Relaxed surfaces of Bi2Fe4O9 (Pbam)

Miller indices refer to the conventional cell with roughly a = 7.9 Å, b = 8.4 Å, c = 6.0 Å. A slab's termination, or an adsorbate's site, needn't be the most stable one. Unless it was free, the lattice is the bulk crystal's, which may come from another functional.

A (110) slab (16 Bi, 32 Fe and 72 O atoms), relaxed in r2SCAN+U with the first 54 atoms held:
120
Lattice="12.0719 0 0 -6.0359 11.6698 0 0 0 25.4721" pbc="T T F"
O 1.467 0.537 9.198
O 4.569 0.537 9.198
O 7.503 0.537 9.198
O 10.605 0.537 9.198
Fe 3.018 1.243 10.065
Fe 9.054 1.243 10.065
O -3.018 8.914 10.146
O 3.018 8.914 10.146
Bi 0 10.97 10.135
Bi 6.036 10.97 10.135
O 3.018 3.063 10.164
O 9.054 3.063 10.164
Bi 0 6.829 10.182
Bi 6.036 6.829 10.182
Fe 3.018 4.885 10.255
Fe 9.054 4.885 10.255
O -1.448 5.586 11.103
O 1.448 5.586 11.103
O 4.588 5.586 11.103
O 7.484 5.586 11.103
O 3.018 0.462 11.745
O 9.054 0.462 11.745
O 0 0.713 11.78
O 6.036 0.713 11.78
Fe -3.018 9.099 11.961
Fe 3.018 9.099 11.961
Bi 0 3.157 12.218
Bi 6.036 3.157 12.218
O 0 7.386 12.599
O 6.036 7.386 12.599
O -4.588 9.982 12.618
O -1.448 9.982 12.618
O 1.448 9.982 12.618
O 4.588 9.982 12.618
O -3.018 7.451 12.819
O 3.018 7.451 12.819
Fe 1.565 0.312 13.068
Fe 4.471 0.312 13.068
Fe 7.6 0.312 13.068
Fe 10.507 0.312 13.068
Fe -1.565 6.139 13.077
Fe 1.565 6.139 13.077
Fe 4.471 6.139 13.077
Fe 7.6 6.139 13.077
O 3.018 4.825 13.295
O 9.054 4.825 13.295
O 1.467 2.285 13.501
O 4.569 2.285 13.501
O 7.503 2.285 13.501
O 10.605 2.285 13.501
O 0 4.873 13.544
O 6.036 4.873 13.544
Bi 0 9.127 13.907
Bi 6.036 9.127 13.907
O 3.018 5.19 5.981
O 9.054 5.19 5.981
O 0.001 6.209 6.127
O 6.037 6.21 6.127
Bi 0.002 8.394 6.313
Bi 6.037 8.394 6.312
Fe 3.019 3.225 6.416
Fe 9.055 3.225 6.416
O 3.019 1.293 6.619
O 9.056 1.293 6.619
O 0.001 1.276 6.953
O 6.037 1.276 6.953
Fe -1.545 5.693 7.226
Fe 1.548 5.692 7.227
Fe 4.491 5.693 7.226
Fe 7.584 5.692 7.227
Fe 1.532 0.107 7.278
Fe 4.506 0.108 7.279
Fe 7.568 0.107 7.279
Fe 10.541 0.108 7.278
O -1.446 3.671 7.268
O 1.455 3.67 7.278
O 4.591 3.672 7.266
O 7.49 3.67 7.276
O -3.018 10.445 7.38
O 3.019 10.445 7.38
O 0.001 10.456 7.449
O 6.037 10.456 7.448
O -1.531 7.796 7.619
O 1.532 7.797 7.621
O 4.504 7.797 7.618
O 7.569 7.797 7.62
Fe -3.017 8.774 8.29
Fe 3.019 8.774 8.29
Bi 0.001 2.891 8.492
Bi 6.036 2.891 8.492
O 0.002 5.374 8.643
O 6.038 5.374 8.643
O 3.02 5.726 8.615
O 9.056 5.726 8.615
Fe 2.966 3.189 14.174
Fe 9.003 3.188 14.174
O -0.014 11.561 14.307
O 6.022 11.561 14.307
O 3.007 0.202 14.378
O 9.043 0.203 14.378
O -1.4 6.549 14.969
O 4.636 6.55 14.969
O 1.488 6.649 15.051
O 7.525 6.65 15.051
Fe -2.889 7.555 15.141
Fe 3.147 7.554 15.141
O -2.497 9.226 15.472
O 3.532 9.226 15.473
O 2.15 3.793 15.745
O 8.187 3.792 15.745
Bi 0.425 4.963 15.735
Bi 6.463 4.963 15.734
Fe -2.91 10.948 16.034
Fe 3.126 10.949 16.035
Bi 0.17 0.828 16.251
Bi 6.206 0.828 16.253
O -4.592 11.013 16.797
O 1.445 11.013 16.8
O 4.505 0.019 16.994
O 10.543 0.015 16.993

A (110) slab (16 Bi, 32 Fe and 72 O atoms), relaxed in r2SCAN+U with the first 44 atoms held:
120
Lattice="12.0719 0 0 -6.0359 11.6698 0 0 0 25.4721" pbc="T T F"
O 3.018 5.19 5.98
O 9.054 5.19 5.98
O 0.001 6.209 6.126
O 6.037 6.21 6.126
Bi 0.002 8.394 6.311
Bi 6.037 8.394 6.31
Fe 3.019 3.225 6.414
Fe 9.055 3.225 6.414
O 3.019 1.293 6.618
O 9.056 1.293 6.618
O 0.001 1.276 6.952
O 6.037 1.276 6.951
Fe -1.545 5.693 7.225
Fe 1.548 5.692 7.225
Fe 4.491 5.693 7.225
Fe 7.584 5.692 7.225
Fe 1.532 0.107 7.277
Fe 4.506 0.108 7.277
Fe 7.568 0.107 7.277
Fe 10.541 0.108 7.277
O -1.446 3.671 7.267
O 1.455 3.67 7.277
O 4.591 3.672 7.265
O 7.49 3.67 7.275
O -3.018 10.445 7.379
O 3.019 10.445 7.379
O 0.001 10.456 7.448
O 6.037 10.456 7.447
O -1.531 7.796 7.618
O 1.532 7.797 7.619
O 4.504 7.797 7.617
O 7.569 7.797 7.618
Fe -3.017 8.774 8.289
Fe 3.019 8.774 8.289
Bi 0.001 2.891 8.49
Bi 6.036 2.891 8.49
O 0.002 5.374 8.642
O 6.038 5.374 8.642
O 3.02 5.726 8.613
O 9.056 5.726 8.613
O 1.467 0.537 9.196
O 4.569 0.537 9.196
O 7.503 0.537 9.196
O 10.605 0.537 9.196
Fe 3.021 1.238 10.113
Fe 9.057 1.238 10.113
Bi 0 6.856 10.121
Bi 6.036 6.856 10.121
O -2.994 8.971 10.13
O 3.043 8.971 10.13
O 3.108 3.052 10.222
O 9.143 3.052 10.222
Bi -0.015 10.952 10.161
Bi 6.021 10.952 10.161
Fe 3.056 4.903 10.251
Fe 9.092 4.903 10.251
O -1.418 5.634 11.121
O 4.618 5.634 11.121
O 1.484 5.663 11.081
O 7.52 5.663 11.081
O 3.026 0.391 11.742
O 9.062 0.391 11.742
O -0.074 0.718 11.736
O 5.961 0.718 11.736
Fe -3.016 9.186 11.945
Fe 3.02 9.186 11.945
Bi -0.137 3.075 12.164
Bi 5.899 3.075 12.164
O 0.039 7.367 12.637
O 6.075 7.367 12.637
O -4.625 10.002 12.561
O -1.418 10.001 12.596
O 1.411 10.002 12.561
O 4.618 10.001 12.597
Fe 1.603 6.167 12.969
Fe 7.639 6.167 12.969
O -2.975 7.54 12.984
O 3.061 7.54 12.984
Fe 1.541 0.301 13.061
Fe 4.418 0.329 13.148
Fe 7.577 0.301 13.061
Fe 10.454 0.329 13.148
Fe -1.447 6.093 13.085
Fe 4.589 6.093 13.085
O 1.474 2.262 13.231
O 7.51 2.262 13.231
O 3.062 4.848 13.156
O 9.098 4.848 13.156
O 4.507 2.314 13.567
O 10.543 2.314 13.567
O 0.135 4.788 13.588
O 6.171 4.788 13.588
Bi -0.034 9.163 13.985
Bi 6.002 9.162 13.985
Fe 2.874 3.234 14.058
Fe 8.91 3.234 14.058
O -0.033 11.584 14.319
O 6.003 11.584 14.319
O 2.949 0.17 14.405
O 8.985 0.17 14.405
O -1.379 6.466 14.984
O 4.657 6.466 14.984
O 1.533 6.654 15.052
O 7.569 6.654 15.052
Fe -2.843 7.546 15.068
Fe 3.193 7.546 15.068
O -2.306 9.207 15.433
O 3.729 9.207 15.433
O 2.109 3.712 15.663
O 8.145 3.712 15.663
Bi 0.454 4.996 15.739
Bi 6.49 4.997 15.739
Fe -2.883 10.872 16.036
Fe 3.153 10.872 16.036
Bi 0.215 0.748 16.312
Bi 6.251 0.748 16.312
O -4.601 10.835 16.737
O 1.435 10.835 16.737
O -1.535 11.667 17.001
O 4.501 11.667 17.001

A (110) slab with H2O added as an adsorbate (16 Bi, 32 Fe, 2 H and 73 O atoms), relaxed in r2SCAN+U with the first 44 atoms held:
123
Lattice="12.0719 0 0 -6.0359 11.6698 0 0 0 25.4721" pbc="T T F"
O 3.018 5.19 5.98
O 9.054 5.19 5.98
O 0.001 6.209 6.126
O 6.037 6.21 6.126
Bi 0.002 8.394 6.311
Bi 6.037 8.394 6.31
Fe 3.019 3.225 6.414
Fe 9.055 3.225 6.414
O 3.019 1.293 6.618
O 9.056 1.293 6.618
O 0.001 1.276 6.952
O 6.037 1.276 6.951
Fe -1.545 5.693 7.225
Fe 1.548 5.692 7.225
Fe 4.491 5.693 7.225
Fe 7.584 5.692 7.225
Fe 1.532 0.107 7.277
Fe 4.506 0.108 7.277
Fe 7.568 0.107 7.277
Fe 10.541 0.108 7.277
O -1.446 3.671 7.267
O 1.455 3.67 7.277
O 4.591 3.672 7.265
O 7.49 3.67 7.275
O -3.018 10.445 7.379
O 3.019 10.445 7.379
O 0.001 10.456 7.448
O 6.037 10.456 7.447
O -1.531 7.796 7.618
O 1.532 7.797 7.619
O 4.504 7.797 7.617
O 7.569 7.797 7.618
Fe -3.017 8.774 8.289
Fe 3.019 8.774 8.289
Bi 0.001 2.891 8.49
Bi 6.036 2.891 8.49
O 0.002 5.374 8.642
O 6.038 5.374 8.642
O 3.02 5.726 8.613
O 9.056 5.726 8.613
O 1.467 0.537 9.196
O 4.569 0.537 9.196
O 7.503 0.537 9.196
O 10.605 0.537 9.196
Fe 3.019 1.242 10.112
Fe 9.053 1.236 10.109
Bi -0.008 6.839 10.136
Bi 6.027 6.869 10.108
O -3.033 8.961 10.139
O 3.085 8.993 10.119
O 3.061 3.059 10.246
O 9.078 3.051 10.197
Fe 9.068 4.894 10.246
Bi -0.008 10.95 10.167
Bi 6.022 10.962 10.174
Fe 3.039 4.915 10.258
O -1.417 5.576 11.121
O 4.615 5.639 11.109
O 1.473 5.664 11.102
O 7.511 5.68 11.077
O 9.067 0.391 11.734
O -0.031 0.731 11.749
O 5.97 0.733 11.723
O 3.007 0.417 11.752
Fe 3.045 9.22 11.932
Fe -3.018 9.177 11.959
Bi -0.06 3.104 12.141
Bi 5.947 3.108 12.139
O 1.415 10.03 12.51
O -0.029 7.355 12.642
O 6.079 7.398 12.629
O -4.595 10.002 12.642
O -1.408 10.009 12.564
O 4.64 10.041 12.595
O 3.066 7.559 12.924
Fe 1.569 6.182 13.025
Fe 7.61 6.184 12.967
O -2.949 7.517 13.006
Fe 1.542 0.299 13.105
Fe 4.431 0.326 13.115
Fe 7.587 0.318 13.056
Fe 10.465 0.348 13.141
Fe -1.471 6.041 13.061
Fe 4.573 6.147 13.053
O 7.519 2.276 13.229
O 9.049 4.847 13.161
O 3.057 4.865 13.161
O 1.476 2.277 13.332
O 10.503 2.346 13.419
O 4.533 2.319 13.516
O 0.129 4.79 13.609
O 6.135 4.815 13.578
Fe 2.942 3.241 13.982
Bi -0.006 9.168 13.962
Bi 5.981 9.179 14.041
Fe 8.892 3.253 14.104
O -0.034 11.591 14.31
O 2.986 0.157 14.407
O 8.991 0.225 14.41
O 5.987 11.646 14.363
H -0.861 2.73 14.938
O 1.5 6.7 14.948
O 4.641 6.529 14.953
Fe 3.136 7.565 15.034
O -1.464 6.284 15.053
O 7.539 6.694 15.054
Fe -2.843 7.505 15.062
O -2.129 9.119 15.366
O 3.657 9.241 15.359
O 8.024 3.721 15.657
Bi 6.415 5.049 15.736
O -0.675 3.054 15.843
O 2.435 3.779 15.76
Bi 0.195 5.039 15.832
Fe -2.865 10.732 15.959
Fe 3.118 10.889 16.022
Bi 6.18 0.735 16.318
H 2.319 3.034 16.36
Bi 0.281 0.529 16.453
O -4.618 10.423 16.472
O 1.403 10.855 16.738
O 4.519 11.511 17.045
O -1.618 11.624 16.987

A (110) slab with H2O added as an adsorbate (16 Bi, 32 Fe, 2 H and 73 O atoms), relaxed in r2SCAN+U with the first 28 atoms held:
123
Lattice="12.0719 0 0 -6.0359 11.6698 0 0 0 25.4721" pbc="T T F"
O 4.505 0.019 5.98
O 10.543 0.015 5.98
O -4.592 11.013 6.176
O 1.445 11.013 6.174
Bi 0.17 0.828 6.722
Bi 6.206 0.828 6.721
Fe -2.91 10.948 6.939
Fe 3.126 10.949 6.939
O 2.15 3.793 7.229
O 8.187 3.792 7.228
Bi 0.425 4.963 7.239
Bi 6.463 4.963 7.239
O -2.497 9.226 7.502
O 3.532 9.226 7.501
Fe -2.889 7.555 7.833
Fe 3.147 7.554 7.832
O 1.488 6.649 7.922
O 7.525 6.65 7.922
O -1.4 6.549 8.005
O 4.636 6.55 8.005
O 3.007 0.202 8.596
O 9.043 0.203 8.595
O -0.014 11.561 8.667
O 6.022 11.561 8.667
Fe 2.966 3.189 8.8
Fe 9.003 3.188 8.8
Bi 0 9.127 9.066
Bi 6.036 9.127 9.066
O 4.585 2.316 9.39
O 10.618 2.313 9.382
O 0.123 4.788 9.382
O 6.161 4.787 9.381
O 1.519 2.278 9.668
O 7.56 2.272 9.658
O 3.077 4.808 9.741
O 9.114 4.81 9.748
Fe 4.468 0.331 9.844
Fe 10.498 0.333 9.845
Fe 1.573 0.315 9.901
Fe 7.615 0.311 9.902
Fe -1.463 6.095 9.875
Fe 4.568 6.091 9.875
Fe 1.622 6.126 9.988
Fe 7.655 6.129 9.99
O -2.99 7.516 9.986
O 3.049 7.518 9.997
O 0.059 7.343 10.373
O 6.084 7.341 10.374
O -4.604 10 10.443
O -1.395 9.99 10.428
O 1.44 9.997 10.435
O 4.635 9.989 10.422
Bi -0.07 3.083 10.803
Bi 5.988 3.08 10.798
Fe -2.998 9.139 11.032
Fe 3.038 9.142 11.042
O 3.053 0.42 11.199
O 9.087 0.397 11.225
O -0.037 0.721 11.23
O 6.016 0.721 11.23
O -1.401 5.602 11.845
O 4.604 5.584 11.848
O 1.517 5.6 11.887
O 7.525 5.596 11.886
O 9.192 3.051 12.672
Fe 9.116 4.881 12.728
Fe 9.079 1.261 12.846
Fe 3.071 4.855 12.767
O -2.965 8.859 12.828
Bi 0.055 10.909 12.762
Bi 5.975 10.901 12.756
Fe 3.035 1.183 12.852
O 3.087 3.005 12.861
Bi 0.032 6.791 12.867
Bi 6.037 6.783 12.865
O 3.067 8.952 12.86
O 1.523 0.377 13.704
O 4.53 0.377 13.73
O 7.544 0.537 13.745
O 10.584 0.514 13.767
O 0.088 5.311 14.37
O 5.987 5.308 14.37
O 3.058 5.625 14.434
O 9.101 5.682 14.382
Bi 0.229 2.845 14.653
Bi 5.824 2.845 14.662
Fe -2.986 8.625 14.658
Fe 3.049 8.753 14.705
O -1.479 7.698 15.34
O 7.567 7.693 15.306
O 1.531 7.761 15.294
O 4.56 7.766 15.315
O 0.053 10.361 15.449
O 6.023 10.359 15.456
Fe 7.584 0.075 15.643
O 7.516 3.582 15.588
O -3.001 10.25 15.611
O 3.033 10.406 15.617
Fe -4.484 11.581 15.597
Fe -1.516 11.58 15.619
Fe 10.562 0.068 15.66
O -1.396 3.589 15.677
Fe -1.511 5.607 15.78
Fe 7.604 5.603 15.752
Fe 1.562 5.706 15.78
Fe 4.533 5.711 15.802
O 1.562 3.705 16.004
O 0.083 1.157 16.052
O 5.994 1.157 16.056
O 4.543 3.712 16.061
O 3.034 1.074 16.207
O 9.073 1.233 16.337
Fe 9.072 3.14 16.491
Bi 0.03 8.364 16.641
Bi 6.084 8.361 16.639
Fe 3.041 2.848 16.828
O 0.009 6.172 16.876
O 6.1 6.173 16.869
O 9.067 5.079 16.983
O 3.041 5.941 17.115
H 3.036 5.309 17.856
O 3.01 3.36 18.604
H 2.183 3.268 19.084

A (110) slab with NH3 added as an adsorbate (16 Bi, 32 Fe, 3 H, 1 N and 72 O atoms), relaxed in r2SCAN+U with the first 44 atoms held:
124
Lattice="12.0719 0 0 -6.0359 11.6698 0 0 0 25.4721" pbc="T T F"
O 3.018 5.19 5.98
O 9.054 5.19 5.98
O 0.001 6.209 6.126
O 6.037 6.21 6.126
Bi 0.002 8.394 6.311
Bi 6.037 8.394 6.31
Fe 3.019 3.225 6.414
Fe 9.055 3.225 6.414
O 3.019 1.293 6.618
O 9.056 1.293 6.618
O 0.001 1.276 6.952
O 6.037 1.276 6.951
Fe -1.545 5.693 7.225
Fe 1.548 5.692 7.225
Fe 4.491 5.693 7.225
Fe 7.584 5.692 7.225
Fe 1.532 0.107 7.277
Fe 4.506 0.108 7.277
Fe 7.568 0.107 7.277
Fe 10.541 0.108 7.277
O -1.446 3.671 7.267
O 1.455 3.67 7.277
O 4.591 3.672 7.265
O 7.49 3.67 7.275
O -3.018 10.445 7.379
O 3.019 10.445 7.379
O 0.001 10.456 7.448
O 6.037 10.456 7.447
O -1.531 7.796 7.618
O 1.532 7.797 7.619
O 4.504 7.797 7.617
O 7.569 7.797 7.618
Fe -3.017 8.774 8.289
Fe 3.019 8.774 8.289
Bi 0.001 2.891 8.49
Bi 6.036 2.891 8.49
O 0.002 5.374 8.642
O 6.038 5.374 8.642
O 3.02 5.726 8.613
O 9.056 5.726 8.613
O 1.467 0.537 9.196
O 4.569 0.537 9.196
O 7.503 0.537 9.196
O 10.605 0.537 9.196
Fe 9.055 1.234 10.117
Fe 3.024 1.25 10.097
Bi -0.027 6.832 10.14
Bi 6.051 6.854 10.12
O -3.01 9.004 10.114
O 3.07 8.982 10.129
O 9.123 3.048 10.22
O 3.12 3.063 10.213
Bi -0.014 10.948 10.173
Bi 6.02 10.952 10.152
Fe 3.056 4.912 10.253
Fe 9.085 4.9 10.255
O -1.41 5.581 11.144
O 7.503 5.629 11.087
O 1.48 5.66 11.092
O 4.611 5.657 11.123
O 3.024 0.409 11.727
O -0.08 0.706 11.743
O 5.977 0.739 11.735
O 9.074 0.427 11.766
Fe -3 9.161 11.936
Fe 3.015 9.198 11.944
Bi -0.176 3.099 12.167
Bi 5.939 3.104 12.166
O -1.395 10.026 12.537
O 1.403 10.033 12.514
O 6.082 7.384 12.617
O -4.604 10.002 12.584
O 4.604 10.009 12.629
O 0.017 7.353 12.663
O -2.947 7.502 12.831
Fe 1.537 0.325 13.031
Fe 1.587 6.162 12.982
Fe 7.679 6.211 12.967
O 3.034 7.555 12.994
Fe 4.433 0.349 13.101
Fe 7.584 0.306 13.074
Fe -1.506 6.136 13.124
Fe 4.584 6.121 13.079
Fe 10.46 0.333 13.176
O 1.473 2.284 13.188
O 9.087 4.838 13.176
O 3.067 4.868 13.176
O 7.501 2.267 13.289
O 4.518 2.327 13.54
O 10.542 2.319 13.6
O 0.119 4.783 13.593
O 6.162 4.815 13.591
Fe 2.879 3.228 14.028
Bi 6.038 9.147 13.956
Bi -0.061 9.162 13.963
Fe 8.91 3.242 14.1
O -0.044 11.586 14.33
O 6.032 11.594 14.333
O 2.959 0.213 14.38
O 8.986 0.165 14.429
O 4.68 6.542 14.975
O 7.603 6.693 15.015
O -1.418 6.416 15.052
O 1.521 6.599 15.071
Fe 3.153 7.547 15.069
O -2.217 9.162 15.191
Fe -2.809 7.469 15.537
O 3.511 9.198 15.578
O 2.122 3.652 15.658
O 8.148 3.762 15.701
Bi 0.457 4.925 15.728
Bi 6.481 5.046 15.711
Fe -2.831 10.783 15.881
Fe 3.122 10.924 16.092
Bi 6.138 0.806 16.301
Bi 0.338 0.552 16.36
O -4.544 10.506 16.605
O 1.452 11.079 16.885
O -1.554 11.498 16.992
O 4.589 11.563 17.029
H -3.999 8.702 17.486
N -3.301 7.951 17.58
H -2.504 8.372 18.05
H -3.678 7.241 18.197

A (110) slab with NH3 added as an adsorbate (16 Bi, 32 Fe, 3 H, 1 N and 72 O atoms), relaxed in r2SCAN+U with the first 44 atoms held:
124
Lattice="12.0719 0 0 -6.0359 11.6698 0 0 0 25.4721" pbc="T T F"
O 3.018 5.19 5.98
O 9.054 5.19 5.98
O 0.001 6.209 6.126
O 6.037 6.21 6.126
Bi 0.002 8.394 6.311
Bi 6.037 8.394 6.31
Fe 3.019 3.225 6.414
Fe 9.055 3.225 6.414
O 3.019 1.293 6.618
O 9.056 1.293 6.618
O 0.001 1.276 6.952
O 6.037 1.276 6.951
Fe -1.545 5.693 7.225
Fe 1.548 5.692 7.225
Fe 4.491 5.693 7.225
Fe 7.584 5.692 7.225
Fe 1.532 0.107 7.277
Fe 4.506 0.108 7.277
Fe 7.568 0.107 7.277
Fe 10.541 0.108 7.277
O -1.446 3.671 7.267
O 1.455 3.67 7.277
O 4.591 3.672 7.265
O 7.49 3.67 7.275
O -3.018 10.445 7.379
O 3.019 10.445 7.379
O 0.001 10.456 7.448
O 6.037 10.456 7.447
O -1.531 7.796 7.618
O 1.532 7.797 7.619
O 4.504 7.797 7.617
O 7.569 7.797 7.618
Fe -3.017 8.774 8.289
Fe 3.019 8.774 8.289
Bi 0.001 2.891 8.49
Bi 6.036 2.891 8.49
O 0.002 5.374 8.642
O 6.038 5.374 8.642
O 3.02 5.726 8.613
O 9.056 5.726 8.613
O 1.467 0.537 9.196
O 4.569 0.537 9.196
O 7.503 0.537 9.196
O 10.605 0.537 9.196
Fe 3.025 1.239 10.114
Fe 9.046 1.236 10.106
Bi 5.993 6.877 10.103
O -3.025 8.967 10.134
O 3.073 8.974 10.117
Bi 6.028 10.934 10.124
O 3.081 3.054 10.215
O 9.016 3.051 10.179
Fe 9.035 4.888 10.237
Bi 0.008 6.808 10.157
Bi 0.001 10.978 10.214
Fe 3.046 4.901 10.255
O -1.441 5.562 11.118
O 1.46 5.593 11.124
O 4.578 5.679 11.141
O 7.497 5.706 11.083
O 3.044 0.377 11.738
O 9.033 0.375 11.72
O -0.008 0.662 11.716
O 6.02 0.795 11.769
Fe -2.968 9.217 11.941
Fe 3.003 9.218 11.924
Bi -0.071 3.076 12.054
Bi 6.024 3.125 12.314
O -1.37 10.041 12.544
O 1.39 10.061 12.477
O 6.068 7.424 12.593
O 4.596 10.005 12.613
O -0.056 7.281 12.717
O -4.561 9.969 12.677
O 2.942 7.561 12.934
Fe -1.494 6 13.04
Fe 7.603 6.207 12.953
O -2.924 7.536 13.003
Fe 1.566 0.304 13.094
Fe 4.464 0.326 13.109
Fe 10.495 0.348 13.092
Fe 7.631 0.35 13.096
Fe 1.524 6.088 13.056
Fe 4.502 6.204 13.087
O 1.515 2.261 13.171
O 10.432 2.302 13.173
O 9.01 4.857 13.187
O 3.083 4.862 13.269
O 7.527 2.295 13.526
O 4.546 2.314 13.596
O 0.029 4.718 13.613
O 6.083 4.938 13.677
Bi 5.999 9.128 13.98
Bi 0.078 9.202 14.001
Fe 2.884 3.192 14.066
O 0.004 0.01 14.347
Fe 9.039 3.305 14.275
O 3.022 0.16 14.4
O 9.066 0.183 14.396
O 0.016 11.582 14.365
O 4.608 6.898 14.942
O 1.463 6.488 14.994
O 7.456 6.954 15.028
Fe 2.921 7.628 15.034
Fe -2.913 7.702 14.997
O -1.778 6.175 15.243
H -0.999 2.293 15.279
O -2.029 9.181 15.421
O 2.267 9.251 15.42
H -2.419 5.463 15.475
N -1.448 3.126 15.646
O 2.04 3.457 15.686
O 8.116 4.181 15.734
Bi 0.388 4.708 15.849
Bi 6.387 5.295 15.791
Fe -2.743 10.821 15.977
Fe 2.88 10.899 16.021
Bi 6.058 1.12 16.194
Bi 0.17 0.173 16.493
O -4.474 10.352 16.509
H 10.265 2.923 16.577
O 4.598 10.624 16.686
O 4.51 0.056 17.004
O 7.621 0.103 17.002

A (110) slab with NH3 added as an adsorbate (16 Bi, 32 Fe, 3 H, 1 N and 72 O atoms), relaxed in r2SCAN+U with the first 28 atoms held:
124
Lattice="12.0719 0 0 -6.0359 11.6698 0 0 0 25.4721" pbc="T T F"
O 4.505 0.019 5.98
O 10.543 0.015 5.98
O -4.592 11.013 6.176
O 1.445 11.013 6.174
Bi 0.17 0.828 6.722
Bi 6.206 0.828 6.721
Fe -2.91 10.948 6.939
Fe 3.126 10.949 6.939
O 2.15 3.793 7.229
O 8.187 3.792 7.228
Bi 0.425 4.963 7.239
Bi 6.463 4.963 7.239
O -2.497 9.226 7.502
O 3.532 9.226 7.501
Fe -2.889 7.555 7.833
Fe 3.147 7.554 7.832
O 1.488 6.649 7.922
O 7.525 6.65 7.922
O -1.4 6.549 8.005
O 4.636 6.55 8.005
O 3.007 0.202 8.596
O 9.043 0.203 8.595
O -0.014 11.561 8.667
O 6.022 11.561 8.667
Fe 2.966 3.189 8.8
Fe 9.003 3.188 8.8
Bi 0 9.127 9.066
Bi 6.036 9.127 9.066
O 4.584 2.315 9.389
O 10.618 2.313 9.38
O 0.122 4.788 9.381
O 6.161 4.787 9.381
O 1.52 2.279 9.671
O 7.56 2.272 9.659
O 3.078 4.808 9.739
O 9.114 4.811 9.747
Fe 4.469 0.331 9.842
Fe 10.499 0.335 9.844
Fe 1.572 0.315 9.9
Fe 7.615 0.312 9.9
Fe -1.463 6.099 9.878
Fe 4.57 6.092 9.876
Fe 1.62 6.126 9.989
Fe 7.654 6.13 9.994
O -2.99 7.518 9.988
O 3.048 7.517 10.001
O 0.062 7.343 10.371
O 6.083 7.341 10.373
O -4.605 10.001 10.446
O -1.394 9.99 10.431
O 1.439 10 10.437
O 4.635 9.991 10.424
Bi -0.071 3.088 10.8
Bi 5.986 3.084 10.795
Fe -2.999 9.139 11.035
Fe 3.037 9.143 11.041
O 3.053 0.416 11.197
O 9.088 0.401 11.223
O -0.037 0.72 11.231
O 6.016 0.719 11.23
O -1.403 5.6 11.847
O 4.609 5.566 11.843
O 1.509 5.573 11.882
O 7.527 5.588 11.888
O 9.201 3.05 12.694
Fe 9.117 4.882 12.735
Bi 5.972 10.895 12.746
Fe 9.08 1.258 12.846
Fe 3.072 4.84 12.758
O -2.97 8.864 12.833
Bi 0.06 10.901 12.752
Fe 3.035 1.17 12.85
O 3.101 2.989 12.88
Bi 0.043 6.764 12.889
Bi 6.031 6.758 12.886
O 3.064 8.963 12.858
O 1.521 0.374 13.706
O 4.529 0.367 13.729
O 7.544 0.536 13.744
O 10.583 0.508 13.767
O 0.07 5.287 14.384
O 5.995 5.282 14.381
O 3.053 5.61 14.415
O 9.099 5.67 14.395
Bi 0.191 2.857 14.627
Bi 5.85 2.854 14.626
Fe -2.991 8.624 14.662
Fe 3.045 8.754 14.701
O -1.488 7.697 15.35
O 7.564 7.686 15.308
O 1.518 7.769 15.275
O 4.563 7.772 15.302
O 0.052 10.36 15.449
O 6.022 10.356 15.46
Fe 7.582 0.074 15.64
O 7.514 3.568 15.604
O -3.005 10.255 15.613
O 3.03 10.405 15.62
Fe -4.499 11.574 15.591
Fe -1.505 11.569 15.609
Fe 10.56 0.063 15.659
O -1.393 3.581 15.714
Fe -1.508 5.604 15.791
Fe 7.591 5.594 15.758
Fe 1.62 5.724 15.837
Fe 4.465 5.727 15.857
O 0.079 1.156 16.046
O 5.993 1.158 16.049
O 1.538 3.671 15.998
O 4.561 3.675 16.05
O 3.035 1.06 16.254
O 9.071 1.227 16.353
Fe 9.069 3.136 16.504
Bi 6.077 8.347 16.637
Bi 0.033 8.353 16.64
Fe 3.037 2.848 16.706
O 0.004 6.174 16.891
O 6.095 6.167 16.883
O 9.059 5.069 16.999
O 3.034 5.842 17.091
H 3.007 4.647 18.253
N 2.989 3.648 18.62
H 2.141 3.507 19.156
H 3.788 3.495 19.222
